Relaxed structures from a DFT study of these cases:
- a 2-atom Cu cluster on Si(111), with one H on each top Si atom
- a single Cu adatom on Si(111), with one H on each top Si atom
- a 3-atom Cu cluster on Si(111), with one H on each top Si atom
- a 4-atom Cu cluster on Si(111), with one H on each top Si atom
- a 5-atom Cu cluster on Si(111), with one H on each top Si atom
- a 6-atom Cu cluster on Si(111), with one H on each top Si atom

They can include metastable forms and reference structures, such as a clean host or a free molecule. Learned potentials proposed many of the starting structures, and made any amorphous part.

A slab (Cu4H18Si54), relaxed in r2SCAN+rVV10 with the first 27 atoms held:
76
Lattice="11.531 0 0 -5.7655 9.9861 0 0 0 28.5" pbc="T T F"
H 1.922 1.11 2
H 5.766 1.11 2
H 9.609 1.11 2
H 0 4.438 2
H 3.844 4.438 2
H 7.687 4.438 2
H -1.922 7.767 2
H 1.922 7.767 2
H 5.766 7.767 2
Si 1.922 1.11 3.496
Si 5.766 1.11 3.496
Si 9.609 1.11 3.496
Si 0 4.438 3.496
Si 3.844 4.438 3.496
Si 7.687 4.438 3.496
Si -1.922 7.767 3.496
Si 1.922 7.767 3.496
Si 5.766 7.767 3.496
Si 0 0 4.28
Si 3.844 0 4.28
Si 7.687 0 4.28
Si -1.922 3.329 4.28
Si 1.922 3.329 4.28
Si 5.766 3.329 4.28
Si -3.844 6.657 4.28
Si 0 6.657 4.28
Si 3.844 6.657 4.28
Si 0.01 0.006 6.632
Si 7.683 0.014 6.633
Si 1.922 3.317 6.632
Si 5.778 3.322 6.621
Si -3.832 6.65 6.621
Si -0.014 6.654 6.633
Si 3.836 6.662 6.601
Si -1.915 9.982 6.63
Si -1.906 3.32 6.653
Si 5.758 5.552 7.346
Si 3.855 2.218 7.407
Si -1.928 5.537 7.45
Si 1.922 5.546 7.368
Si -3.837 8.867 7.407
Si 0.005 8.874 7.423
Si 3.845 8.878 7.367
Si 0.019 2.208 7.478
Si 7.694 2.23 7.45
Si 1.943 5.556 9.698
Si 5.725 5.571 9.668
Si 3.847 8.854 9.697
Si 3.892 2.221 9.758
Si 7.698 2.218 9.826
Si -1.916 5.539 9.826
Si -3.822 8.833 9.757
Si 0.014 8.868 9.776
Si 0.059 2.185 9.875
Si 2.018 1.054 10.543
Si 3.846 4.446 10.497
Si 1.946 7.753 10.499
Si 5.76 7.761 10.497
Si 9.621 1.022 10.618
Si 5.784 1.096 10.565
Si 0.081 4.472 10.618
Si 7.575 4.503 10.602
Si -1.901 7.758 10.565
Cu 9.532 3.373 11.13
H 3.874 4.487 11.991
H 1.986 7.73 11.995
H 5.738 7.717 11.991
H 9.699 0.281 12.116
H 2.416 0.824 12.069
H 5.749 1.091 12.06
H 7.312 4.655 12.069
H 0.761 4.777 12.116
H -1.915 7.791 12.06
Cu 1.097 1.586 12.676
Cu 10.257 1.654 12.708
Cu -0.147 3.606 12.708

A slab (Cu4H18Si54), relaxed in r2SCAN+rVV10 with the first 27 atoms held:
76
Lattice="11.531 0 0 -5.7655 9.9861 0 0 0 28.5" pbc="T T F"
H 1.922 1.11 2
H 5.766 1.11 2
H 9.609 1.11 2
H 0 4.438 2
H 3.844 4.438 2
H 7.687 4.438 2
H -1.922 7.767 2
H 1.922 7.767 2
H 5.766 7.767 2
Si 1.922 1.11 3.496
Si 5.766 1.11 3.496
Si 9.609 1.11 3.496
Si 0 4.438 3.496
Si 3.844 4.438 3.496
Si 7.687 4.438 3.496
Si -1.922 7.767 3.496
Si 1.922 7.767 3.496
Si 5.766 7.767 3.496
Si 0 0 4.28
Si 3.844 0 4.28
Si 7.687 0 4.28
Si -1.922 3.329 4.28
Si 1.922 3.329 4.28
Si 5.766 3.329 4.28
Si -3.844 6.657 4.28
Si 0 6.657 4.28
Si 3.844 6.657 4.28
Si -1.91 3.328 6.626
Si 1.908 3.329 6.633
Si 5.758 3.333 6.609
Si -3.835 6.656 6.624
Si 0.002 6.657 6.631
Si 3.837 6.669 6.633
Si -5.759 9.982 6.646
Si -1.916 9.979 6.624
Si 1.929 9.976 6.626
Si 3.839 2.218 7.377
Si 7.684 2.221 7.352
Si -1.917 5.544 7.42
Si 1.921 5.548 7.423
Si 5.765 5.552 7.378
Si -3.828 8.867 7.421
Si 0.005 8.874 7.42
Si -0.003 2.214 7.454
Si 3.846 8.882 7.454
Si 3.871 2.232 9.713
Si 7.668 2.23 9.676
Si 5.768 5.518 9.714
Si 0.01 2.231 9.83
Si -1.918 5.547 9.774
Si 1.925 5.546 9.778
Si -3.825 8.866 9.778
Si 0.002 8.874 9.774
Si 3.839 8.862 9.83
Si 5.777 1.119 10.5
Si 3.856 4.431 10.511
Si 7.686 4.423 10.5
Si 2.016 1.148 10.64
Si 9.515 1.164 10.627
Si 0.002 4.453 10.572
Si 5.779 7.667 10.642
Si -1.912 7.761 10.559
Si 1.91 7.759 10.572
Cu 11.517 0.009 10.913
H 5.796 1.165 11.994
H 3.889 4.41 12.006
H 7.656 4.382 11.995
H 9.241 1.323 12.086
H 0.002 4.487 12.066
H 1.88 7.742 12.066
H -1.894 7.751 12.052
H 2.668 1.419 12.194
H 5.869 6.967 12.195
Cu 1.547 0.431 12.74
Cu 6.166 8.434 12.741
Cu -4.023 8.982 14.552

A slab (Cu4H18Si54), relaxed in r2SCAN+rVV10 with the first 27 atoms held:
76
Lattice="11.531 0 0 -5.7655 9.9861 0 0 0 28.5" pbc="T T F"
H 1.922 1.11 2
H 5.766 1.11 2
H 9.609 1.11 2
H 0 4.438 2
H 3.844 4.438 2
H 7.687 4.438 2
H -1.922 7.767 2
H 1.922 7.767 2
H 5.766 7.767 2
Si 1.922 1.11 3.496
Si 5.766 1.11 3.496
Si 9.609 1.11 3.496
Si 0 4.438 3.496
Si 3.844 4.438 3.496
Si 7.687 4.438 3.496
Si -1.922 7.767 3.496
Si 1.922 7.767 3.496
Si 5.766 7.767 3.496
Si 0 0 4.28
Si 3.844 0 4.28
Si 7.687 0 4.28
Si -1.922 3.329 4.28
Si 1.922 3.329 4.28
Si 5.766 3.329 4.28
Si -3.844 6.657 4.28
Si 0 6.657 4.28
Si 3.844 6.657 4.28
Si 3.841 0.004 6.631
Si -1.916 3.329 6.626
Si 1.927 3.327 6.635
Si 5.768 3.328 6.634
Si -3.839 6.661 6.626
Si -0.001 6.655 6.622
Si 3.844 6.664 6.628
Si 1.925 9.983 6.627
Si 5.759 9.984 6.628
Si 0.003 2.216 7.413
Si 3.848 2.218 7.436
Si 7.694 2.218 7.405
Si -1.921 5.546 7.414
Si 1.922 5.552 7.405
Si 5.769 5.552 7.403
Si -3.848 8.88 7.411
Si -0.002 8.873 7.394
Si 3.842 8.877 7.426
Si 0.028 8.812 9.736
Si -0.006 2.22 9.764
Si 3.824 2.193 9.807
Si 7.709 2.218 9.754
Si -1.929 5.544 9.764
Si 1.882 5.616 9.755
Si 5.78 5.566 9.752
Si -3.852 8.869 9.761
Si 3.804 8.858 9.777
Si 3.841 4.452 10.434
Si 1.895 1.092 10.547
Si 5.789 1.081 10.451
Si 9.614 1.093 10.532
Si -0.004 4.439 10.524
Si 7.682 4.432 10.527
Si -1.928 7.764 10.519
Si 5.746 7.778 10.53
Si 1.938 7.798 10.722
H 5.817 1.022 12.042
H 1.891 1.088 12.042
H 9.601 1.112 12.027
H -0.009 4.433 12.021
H 7.672 4.43 12.022
H 3.84 4.468 12.039
H -1.936 7.761 12.016
H 5.758 7.755 12.026
Cu 2.716 5.681 12.107
Cu 0.56 9.402 12.113
Cu 1.599 7.497 12.982
H 2.137 6.096 13.598
Cu 0.202 8.745 14.325

A slab (Cu4H18Si54), relaxed in PBEsol with the first 27 atoms held:
76
Lattice="11.531 0 0 -5.7655 9.9861 0 0 0 28.5" pbc="T T F"
H 1.922 1.11 2
H 5.766 1.11 2
H 9.609 1.11 2
H 0 4.438 2
H 3.844 4.438 2
H 7.687 4.438 2
H -1.922 7.767 2
H 1.922 7.767 2
H 5.766 7.767 2
Si 1.922 1.11 3.496
Si 5.766 1.11 3.496
Si 9.609 1.11 3.496
Si 0 4.438 3.496
Si 3.844 4.438 3.496
Si 7.687 4.438 3.496
Si -1.922 7.767 3.496
Si 1.922 7.767 3.496
Si 5.766 7.767 3.496
Si 0 0 4.28
Si 3.844 0 4.28
Si 7.687 0 4.28
Si -1.922 3.329 4.28
Si 1.922 3.329 4.28
Si 5.766 3.329 4.28
Si -3.844 6.657 4.28
Si 0 6.657 4.28
Si 3.844 6.657 4.28
Si 0 0.028 6.646
Si 3.841 0 6.623
Si 7.69 0 6.623
Si -1.895 3.321 6.639
Si 1.895 3.321 6.639
Si 5.766 3.324 6.604
Si 0 6.666 6.623
Si 3.85 6.666 6.616
Si 7.681 6.666 6.616
Si 3.839 2.226 7.372
Si 7.692 2.226 7.372
Si 5.766 5.535 7.37
Si -1.93 5.554 7.38
Si 1.93 5.554 7.38
Si -3.849 8.883 7.409
Si 0 8.884 7.408
Si 3.85 8.883 7.409
Si 0 2.222 7.548
Si 3.842 2.225 9.705
Si 7.688 2.226 9.705
Si 5.766 5.489 9.707
Si -1.963 5.597 9.718
Si 1.963 5.597 9.718
Si -3.838 8.888 9.77
Si 0 8.896 9.756
Si 3.838 8.887 9.77
Si 0 2.274 10.027
Si 5.766 7.707 10.418
Si 5.765 1.139 10.485
Si 3.836 4.428 10.5
Si 7.696 4.429 10.5
Si 0 4.593 10.469
Si -1.922 7.789 10.519
Si 1.922 7.789 10.519
Si 1.978 1.102 10.586
Si 9.553 1.103 10.584
H 5.765 1.168 11.993
H 3.851 4.437 12.007
H 7.681 4.437 12.007
H -0.001 4.928 12.036
H 5.767 7.508 12.012
H -1.93 7.763 12.026
H 1.931 7.764 12.026
H 2.601 1.369 12.097
H 8.931 1.365 12.095
Cu 5.769 9.165 12.191
Cu 0.002 3.298 12.411
Cu 1.123 1.214 12.688
Cu 10.411 1.213 12.684

A slab (Cu4H18Si54), relaxed in rev-vdW-DF2 with the first 27 atoms held:
76
Lattice="11.531 0 0 -5.7655 9.9861 0 0 0 28.5" pbc="T T F"
H 1.922 1.11 2
H 5.766 1.11 2
H 9.609 1.11 2
H 0 4.438 2
H 3.844 4.438 2
H 7.687 4.438 2
H -1.922 7.767 2
H 1.922 7.767 2
H 5.766 7.767 2
Si 1.922 1.11 3.496
Si 5.766 1.11 3.496
Si 9.609 1.11 3.496
Si 0 4.438 3.496
Si 3.844 4.438 3.496
Si 7.687 4.438 3.496
Si -1.922 7.767 3.496
Si 1.922 7.767 3.496
Si 5.766 7.767 3.496
Si 0 0 4.28
Si 3.844 0 4.28
Si 7.687 0 4.28
Si -1.922 3.329 4.28
Si 1.922 3.329 4.28
Si 5.766 3.329 4.28
Si -3.844 6.657 4.28
Si 0 6.657 4.28
Si 3.844 6.657 4.28
Si 3.84 0 6.636
Si 7.691 0 6.636
Si -1.897 3.322 6.65
Si 1.897 3.322 6.65
Si 5.766 3.327 6.613
Si -3.848 6.665 6.626
Si 0 6.666 6.635
Si 3.848 6.665 6.626
Si 0 0.021 6.657
Si 3.841 2.228 7.394
Si 7.69 2.228 7.394
Si 5.765 5.539 7.389
Si -1.928 5.553 7.407
Si 1.928 5.553 7.407
Si -3.849 8.879 7.436
Si 0 8.884 7.432
Si 3.849 8.879 7.435
Si 0 2.217 7.559
Si 3.848 2.24 9.736
Si 7.683 2.24 9.737
Si 5.766 5.522 9.731
Si -1.955 5.592 9.757
Si 1.954 5.592 9.757
Si -3.835 8.89 9.808
Si 0 8.9 9.792
Si 3.836 8.89 9.806
Si 0 2.27 10.042
Si 5.765 1.144 10.529
Si 3.845 4.446 10.539
Si 7.686 4.446 10.539
Si 0 4.574 10.535
Si 5.765 7.734 10.5
Si 1.987 1.111 10.616
Si 9.544 1.111 10.614
Si -1.919 7.788 10.566
Si 1.919 7.788 10.566
H 5.765 1.172 12.036
H 3.865 4.456 12.045
H 7.666 4.456 12.045
H 2.603 1.317 12.118
H 8.928 1.309 12.118
H 0 4.938 12.077
H 5.763 7.417 12.057
H -1.923 7.762 12.073
H 1.924 7.762 12.072
Cu 5.77 9.055 12.479
Cu -0.002 3.311 12.593
Cu 1.131 1.18 12.778
Cu 10.402 1.177 12.777

A slab (Cu4H18Si54), relaxed in PBEsol with the first 27 atoms held:
76
Lattice="11.531 0 0 -5.7655 9.9861 0 0 0 28.5" pbc="T T F"
H 1.922 1.11 2
H 5.766 1.11 2
H 9.609 1.11 2
H 0 4.438 2
H 3.844 4.438 2
H 7.687 4.438 2
H -1.922 7.767 2
H 1.922 7.767 2
H 5.766 7.767 2
Si 1.922 1.11 3.496
Si 5.766 1.11 3.496
Si 9.609 1.11 3.496
Si 0 4.438 3.496
Si 3.844 4.438 3.496
Si 7.687 4.438 3.496
Si -1.922 7.767 3.496
Si 1.922 7.767 3.496
Si 5.766 7.767 3.496
Si 0 0 4.28
Si 3.844 0 4.28
Si 7.687 0 4.28
Si -1.922 3.329 4.28
Si 1.922 3.329 4.28
Si 5.766 3.329 4.28
Si -3.844 6.657 4.28
Si 0 6.657 4.28
Si 3.844 6.657 4.28
Si -1.909 3.327 6.624
Si 1.906 3.329 6.63
Si 5.757 3.334 6.605
Si -3.834 6.656 6.622
Si 0.001 6.657 6.628
Si 3.836 6.671 6.63
Si -5.758 9.982 6.644
Si -1.916 9.978 6.621
Si 1.93 9.975 6.624
Si 7.683 2.221 7.342
Si 3.839 2.218 7.365
Si -1.917 5.544 7.416
Si 1.921 5.548 7.417
Si 5.764 5.553 7.366
Si -3.828 8.868 7.419
Si 0.005 8.874 7.415
Si -0.004 2.212 7.451
Si 3.848 8.883 7.452
Si 3.876 2.235 9.698
Si 7.666 2.231 9.665
Si 5.768 5.512 9.699
Si 0.009 2.23 9.825
Si -1.919 5.547 9.767
Si 1.924 5.546 9.768
Si -3.826 8.866 9.775
Si 0.002 8.874 9.767
Si 3.839 8.863 9.825
Si 5.777 1.118 10.489
Si 3.855 4.432 10.498
Si 7.686 4.423 10.489
Si -1.912 7.761 10.55
Si 2.02 1.151 10.622
Si 9.512 1.166 10.617
Si 0.002 4.453 10.561
Si 5.778 7.662 10.622
Si 1.909 7.758 10.56
Cu 11.512 0.012 10.917
H 5.785 1.169 11.995
H 3.892 4.41 12.005
H 7.647 4.389 11.995
H 9.24 1.323 12.09
H 0.004 4.483 12.067
H 1.883 7.741 12.067
H -1.9 7.754 12.055
H 2.683 1.427 12.184
H 5.872 6.951 12.185
Cu 1.572 0.418 12.718
Cu 6.19 8.418 12.718
Cu -4.035 8.988 14.546

A slab (Cu4H18Si54), relaxed in rev-vdW-DF2 with the first 27 atoms held:
76
Lattice="11.531 0 0 -5.7655 9.9861 0 0 0 28.5" pbc="T T F"
H 1.922 1.11 2
H 5.766 1.11 2
H 9.609 1.11 2
H 0 4.438 2
H 3.844 4.438 2
H 7.687 4.438 2
H -1.922 7.767 2
H 1.922 7.767 2
H 5.766 7.767 2
Si 1.922 1.11 3.496
Si 5.766 1.11 3.496
Si 9.609 1.11 3.496
Si 0 4.438 3.496
Si 3.844 4.438 3.496
Si 7.687 4.438 3.496
Si -1.922 7.767 3.496
Si 1.922 7.767 3.496
Si 5.766 7.767 3.496
Si 0 0 4.28
Si 3.844 0 4.28
Si 7.687 0 4.28
Si -1.922 3.329 4.28
Si 1.922 3.329 4.28
Si 5.766 3.329 4.28
Si -3.844 6.657 4.28
Si 0 6.657 4.28
Si 3.844 6.657 4.28
Si -1.909 3.326 6.635
Si 1.906 3.329 6.642
Si 5.756 3.334 6.613
Si -3.834 6.656 6.632
Si 0.001 6.657 6.639
Si 3.836 6.671 6.642
Si -1.916 9.979 6.632
Si 1.93 9.976 6.635
Si -5.758 9.982 6.657
Si 3.839 2.218 7.387
Si 7.681 2.223 7.363
Si -1.917 5.543 7.437
Si 1.921 5.548 7.441
Si 5.764 5.552 7.388
Si -3.827 8.867 7.442
Si 0.006 8.874 7.437
Si -0.003 2.212 7.476
Si 3.848 8.883 7.476
Si 3.868 2.234 9.728
Si 7.652 2.239 9.692
Si 5.765 5.519 9.729
Si -1.918 5.543 9.798
Si 1.925 5.546 9.802
Si -3.818 8.862 9.809
Si 0.006 8.875 9.799
Si 0.006 2.231 9.862
Si 3.836 8.865 9.862
Si 5.77 1.12 10.531
Si 3.856 4.431 10.539
Si 7.68 4.428 10.531
Si 0.003 4.454 10.607
Si -1.904 7.756 10.59
Si 1.91 7.757 10.607
Si 2.016 1.142 10.666
Si 9.494 1.176 10.65
Si 5.784 7.669 10.667
Cu 11.491 0.024 11.041
H 5.782 1.172 12.036
H 3.893 4.408 12.045
H 7.642 4.391 12.036
H 9.212 1.338 12.12
H 0.002 4.487 12.112
H -1.888 7.747 12.093
H 1.883 7.742 12.112
H 2.689 1.44 12.207
H 5.86 6.939 12.208
Cu 1.595 0.421 12.821
Cu 6.196 8.395 12.822
Cu -3.988 8.96 14.665

A slab (Cu5H18Si54), relaxed in r2SCAN+rVV10 with the first 27 atoms held:
77
Lattice="11.531 0 0 -5.7655 9.9861 0 0 0 28.5" pbc="T T F"
H 1.922 1.11 2
H 5.766 1.11 2
H 9.609 1.11 2
H 0 4.438 2
H 3.844 4.438 2
H 7.687 4.438 2
H -1.922 7.767 2
H 1.922 7.767 2
H 5.766 7.767 2
Si 1.922 1.11 3.496
Si 5.766 1.11 3.496
Si 9.609 1.11 3.496
Si 0 4.438 3.496
Si 3.844 4.438 3.496
Si 7.687 4.438 3.496
Si -1.922 7.767 3.496
Si 1.922 7.767 3.496
Si 5.766 7.767 3.496
Si 0 0 4.28
Si 3.844 0 4.28
Si 7.687 0 4.28
Si -1.922 3.329 4.28
Si 1.922 3.329 4.28
Si 5.766 3.329 4.28
Si -3.844 6.657 4.28
Si 0 6.657 4.28
Si 3.844 6.657 4.28
Si -0.001 0.001 6.643
Si -1.918 3.338 6.627
Si 1.916 3.339 6.626
Si 5.767 3.328 6.62
Si -3.835 6.658 6.626
Si -0.002 6.658 6.633
Si 3.832 6.657 6.626
Si -1.918 9.978 6.626
Si 1.916 9.978 6.627
Si 0.002 2.229 7.406
Si 3.84 2.219 7.38
Si 7.689 2.218 7.383
Si -1.922 5.55 7.423
Si 1.918 5.55 7.422
Si 5.764 5.551 7.381
Si -3.838 8.873 7.405
Si -0.002 8.876 7.423
Si 3.836 8.87 7.405
Si 3.879 2.247 9.72
Si 7.641 2.246 9.723
Si 5.759 5.503 9.72
Si -0.002 2.251 9.756
Si -1.923 5.552 9.779
Si 1.914 5.552 9.776
Si -3.828 8.867 9.753
Si -0.004 8.875 9.779
Si 3.815 8.862 9.756
Si 5.76 1.111 10.521
Si 3.836 4.442 10.52
Si 7.683 4.442 10.521
Cu 11.523 0.004 10.641
Si 2.003 1.164 10.581
Si 9.515 1.163 10.593
Si -0.004 4.457 10.56
Si 5.758 7.669 10.582
Si -1.917 7.764 10.556
Si 1.903 7.761 10.56
H 5.755 1.154 12.017
H 3.872 4.421 12.015
H 7.644 4.424 12.017
H -0.002 4.44 12.056
H -1.935 7.774 12.053
H 1.919 7.767 12.056
H 9.014 1.45 12.221
H 2.464 1.484 12.202
H 5.711 7.109 12.203
Cu 1.165 0.704 12.693
Cu 10.325 0.695 12.696
Cu 5.738 8.624 12.693
Cu 11.504 0.015 14.644

A slab (Cu5H18Si54, net moment 1 μB), relaxed in r2SCAN+rVV10 with the first 27 atoms held:
77
Lattice="11.531 0 0 -5.7655 9.9861 0 0 0 28.5" pbc="T T F"
H 1.922 1.11 2
H 5.766 1.11 2
H 9.609 1.11 2
H 0 4.438 2
H 3.844 4.438 2
H 7.687 4.438 2
H -1.922 7.767 2
H 1.922 7.767 2
H 5.766 7.767 2
Si 1.922 1.11 3.496
Si 5.766 1.11 3.496
Si 9.609 1.11 3.496
Si 0 4.438 3.496
Si 3.844 4.438 3.496
Si 7.687 4.438 3.496
Si -1.922 7.767 3.496
Si 1.922 7.767 3.496
Si 5.766 7.767 3.496
Si 0 0 4.28
Si 3.844 0 4.28
Si 7.687 0 4.28
Si -1.922 3.329 4.28
Si 1.922 3.329 4.28
Si 5.766 3.329 4.28
Si -3.844 6.657 4.28
Si 0 6.657 4.28
Si 3.844 6.657 4.28
Si 0.015 0.004 6.619
Si 3.844 0.03 6.632
Si 7.663 0.011 6.611
Si 1.923 3.313 6.631
Si 5.77 3.332 6.649
Si 9.609 3.323 6.638
Si 3.859 6.625 6.622
Si -3.842 6.661 6.633
Si -0.009 6.661 6.623
Si 3.83 8.872 7.282
Si -0.004 2.212 7.433
Si 7.692 2.211 7.444
Si -1.924 5.546 7.415
Si 1.911 5.537 7.368
Si -3.827 8.884 7.406
Si -0.012 8.882 7.409
Si 3.848 2.243 7.474
Si 5.79 5.543 7.464
Si 3.844 8.806 9.588
Si 1.904 5.504 9.703
Si -3.828 8.902 9.75
Si 0.007 2.19 9.799
Si 7.681 2.19 9.817
Si -1.922 5.547 9.767
Si 5.737 5.557 9.85
Si -0.045 8.907 9.763
Si 3.835 2.316 9.853
Si 1.893 7.739 10.383
Si 9.617 1 10.466
Si -0.012 4.428 10.525
Si -1.937 7.763 10.54
Si 5.78 7.822 10.507
Si 1.947 1.115 10.556
Si 5.734 1.128 10.575
Si 7.713 4.423 10.561
Si 3.779 4.547 10.708
H 9.665 0.716 12.038
H 0.023 4.466 12.02
H 1.926 7.699 11.964
H -1.908 7.781 12.033
Cu 4.342 9.005 11.966
H 1.907 1.072 12.051
H 5.769 1.07 12.068
H 8.026 4.154 12.087
Cu 3.34 6.733 12.144
Cu 5.674 7.123 12.694
Cu 4.532 4.759 12.811
Cu 6.851 5.031 12.816
H 7.196 6.584 13.009
H 5.796 3.962 13.481

A slab (Cu5H18Si54), relaxed in PBEsol with the first 27 atoms held:
77
Lattice="11.531 0 0 -5.7655 9.9861 0 0 0 28.5" pbc="T T F"
H 1.922 1.11 2
H 5.766 1.11 2
H 9.609 1.11 2
H 0 4.438 2
H 3.844 4.438 2
H 7.687 4.438 2
H -1.922 7.767 2
H 1.922 7.767 2
H 5.766 7.767 2
Si 1.922 1.11 3.496
Si 5.766 1.11 3.496
Si 9.609 1.11 3.496
Si 0 4.438 3.496
Si 3.844 4.438 3.496
Si 7.687 4.438 3.496
Si -1.922 7.767 3.496
Si 1.922 7.767 3.496
Si 5.766 7.767 3.496
Si 0 0 4.28
Si 3.844 0 4.28
Si 7.687 0 4.28
Si -1.922 3.329 4.28
Si 1.922 3.329 4.28
Si 5.766 3.329 4.28
Si -3.844 6.657 4.28
Si 0 6.657 4.28
Si 3.844 6.657 4.28
Si -0.001 0.001 6.641
Si -1.918 3.339 6.623
Si 1.915 3.34 6.622
Si 5.766 3.328 6.617
Si -3.834 6.658 6.622
Si -0.002 6.658 6.629
Si 3.83 6.657 6.622
Si -1.917 9.977 6.622
Si 1.915 9.977 6.623
Si 0.001 2.229 7.396
Si 3.839 2.218 7.369
Si 7.689 2.218 7.369
Si -1.922 5.55 7.415
Si 1.917 5.551 7.414
Si 5.764 5.552 7.37
Si -3.838 8.873 7.396
Si -0.002 8.875 7.415
Si 3.835 8.87 7.396
Si 7.634 2.25 9.707
Si -0.001 2.254 9.744
Si 3.887 2.251 9.707
Si 5.759 5.494 9.707
Si -3.823 8.864 9.742
Si 3.812 8.86 9.744
Si -1.921 5.552 9.766
Si 1.913 5.553 9.763
Si -0.004 8.873 9.765
Si 5.761 1.109 10.507
Si 3.834 4.444 10.507
Si 7.686 4.442 10.507
Si -0.004 4.459 10.546
Si -1.913 7.762 10.542
Si 1.901 7.76 10.546
Cu 11.524 0.004 10.61
Si 2.01 1.166 10.559
Si 9.51 1.167 10.568
Si 5.761 7.662 10.56
H 5.759 1.155 12.014
H 3.873 4.421 12.014
H 7.645 4.421 12.014
H -1.93 7.772 12.05
H -0.002 4.442 12.053
H 1.917 7.766 12.053
H 2.481 1.477 12.199
H 9.006 1.456 12.21
H 5.723 7.098 12.2
Cu 1.165 0.704 12.657
Cu 10.325 0.696 12.661
Cu 5.738 8.624 12.657
Cu 11.506 0.014 14.609

A slab (Cu5H18Si54), relaxed in rev-vdW-DF2 with the first 27 atoms held:
77
Lattice="11.531 0 0 -5.7655 9.9861 0 0 0 28.5" pbc="T T F"
H 1.922 1.11 2
H 5.766 1.11 2
H 9.609 1.11 2
H 0 4.438 2
H 3.844 4.438 2
H 7.687 4.438 2
H -1.922 7.767 2
H 1.922 7.767 2
H 5.766 7.767 2
Si 1.922 1.11 3.496
Si 5.766 1.11 3.496
Si 9.609 1.11 3.496
Si 0 4.438 3.496
Si 3.844 4.438 3.496
Si 7.687 4.438 3.496
Si -1.922 7.767 3.496
Si 1.922 7.767 3.496
Si 5.766 7.767 3.496
Si 0 0 4.28
Si 3.844 0 4.28
Si 7.687 0 4.28
Si -1.922 3.329 4.28
Si 1.922 3.329 4.28
Si 5.766 3.329 4.28
Si -3.844 6.657 4.28
Si 0 6.657 4.28
Si 3.844 6.657 4.28
Si -1.917 3.338 6.635
Si 1.915 3.339 6.634
Si 5.767 3.328 6.626
Si -3.834 6.659 6.634
Si -0.002 6.658 6.641
Si 3.831 6.658 6.634
Si -1.918 9.977 6.634
Si 1.916 9.977 6.635
Si -0.002 0.001 6.654
Si 0.001 2.229 7.424
Si 3.841 2.219 7.394
Si 7.688 2.219 7.395
Si -1.922 5.55 7.44
Si 1.918 5.55 7.439
Si 5.764 5.551 7.394
Si -3.839 8.874 7.425
Si -0.002 8.876 7.44
Si 3.836 8.871 7.424
Si 7.636 2.249 9.742
Si 3.885 2.25 9.74
Si 5.759 5.496 9.741
Si -0.001 2.255 9.781
Si -1.922 5.552 9.804
Si 1.914 5.552 9.801
Si -3.823 8.864 9.779
Si -0.004 8.874 9.804
Si 3.812 8.86 9.782
Si 5.761 1.11 10.553
Si 2.013 1.168 10.613
Si 9.507 1.168 10.624
Si 3.836 4.443 10.553
Si 7.684 4.442 10.553
Si -0.004 4.46 10.594
Si 5.76 7.659 10.614
Si -1.913 7.762 10.591
Si 1.901 7.76 10.595
Cu 11.524 0.004 10.686
H 5.758 1.157 12.059
H -0.002 4.442 12.101
H 3.875 4.42 12.059
H 7.643 4.421 12.059
H -1.931 7.772 12.097
H 1.918 7.766 12.101
H 2.49 1.488 12.242
H 5.72 7.085 12.242
H 8.993 1.464 12.256
Cu 1.179 0.714 12.757
Cu 10.309 0.704 12.76
Cu 5.736 8.608 12.757
Cu 11.504 0.015 14.731

A slab (Cu6H18Si54), relaxed in r2SCAN+rVV10 with the first 27 atoms held:
78
Lattice="11.531 0 0 -5.7655 9.9861 0 0 0 28.5" pbc="T T F"
H 1.922 1.11 2
H 5.766 1.11 2
H 9.609 1.11 2
H 0 4.438 2
H 3.844 4.438 2
H 7.687 4.438 2
H -1.922 7.767 2
H 1.922 7.767 2
H 5.766 7.767 2
Si 1.922 1.11 3.496
Si 5.766 1.11 3.496
Si 9.609 1.11 3.496
Si 0 4.438 3.496
Si 3.844 4.438 3.496
Si 7.687 4.438 3.496
Si -1.922 7.767 3.496
Si 1.922 7.767 3.496
Si 5.766 7.767 3.496
Si 0 0 4.28
Si 3.844 0 4.28
Si 7.687 0 4.28
Si -1.922 3.329 4.28
Si 1.922 3.329 4.28
Si 5.766 3.329 4.28
Si -3.844 6.657 4.28
Si 0 6.657 4.28
Si 3.844 6.657 4.28
Si 0.007 0 6.631
Si 3.837 0 6.631
Si 7.689 0.001 6.603
Si -1.918 3.334 6.631
Si 1.922 3.329 6.641
Si 5.763 3.33 6.628
Si -3.842 6.658 6.64
Si -0.003 6.653 6.631
Si 3.845 6.653 6.629
Si -0.002 2.218 7.426
Si 3.845 2.218 7.424
Si 7.688 2.213 7.373
Si -1.924 5.549 7.431
Si 5.766 5.547 7.419
Si 1.921 5.551 7.425
Si -3.844 8.874 7.436
Si 0.006 8.882 7.371
Si 3.838 8.88 7.374
Si 7.687 2.217 9.708
Si 0.007 8.883 9.704
Si 3.839 8.881 9.708
Si -0.021 2.21 9.792
Si 3.864 2.21 9.789
Si -1.934 5.558 9.826
Si 1.92 5.575 9.79
Si 5.774 5.558 9.808
Si -3.844 8.865 9.833
Si 1.922 1.131 10.533
Si 5.791 1.098 10.517
Si 9.582 1.097 10.518
Si 0.012 4.434 10.53
Si 3.829 4.435 10.523
Si 1.921 7.801 10.517
Si 7.682 4.394 10.568
Si -1.874 7.798 10.57
Si 5.718 7.79 10.575
H 5.822 1.078 12.013
H 9.551 1.078 12.014
H 1.921 7.836 12.013
H 1.925 1.135 12.107
H 7.646 3.818 12.066
H 0.009 4.437 12.106
H 3.853 4.449 12.099
H -1.336 8.048 12.062
H 5.304 8.225 12.065
Cu 5.34 5.341 12.233
Cu -1.485 5.295 12.272
Cu -3.807 9.395 12.278
Cu 7.692 5.304 12.749
Cu -2.637 7.351 12.763
Cu 6.516 7.369 12.757
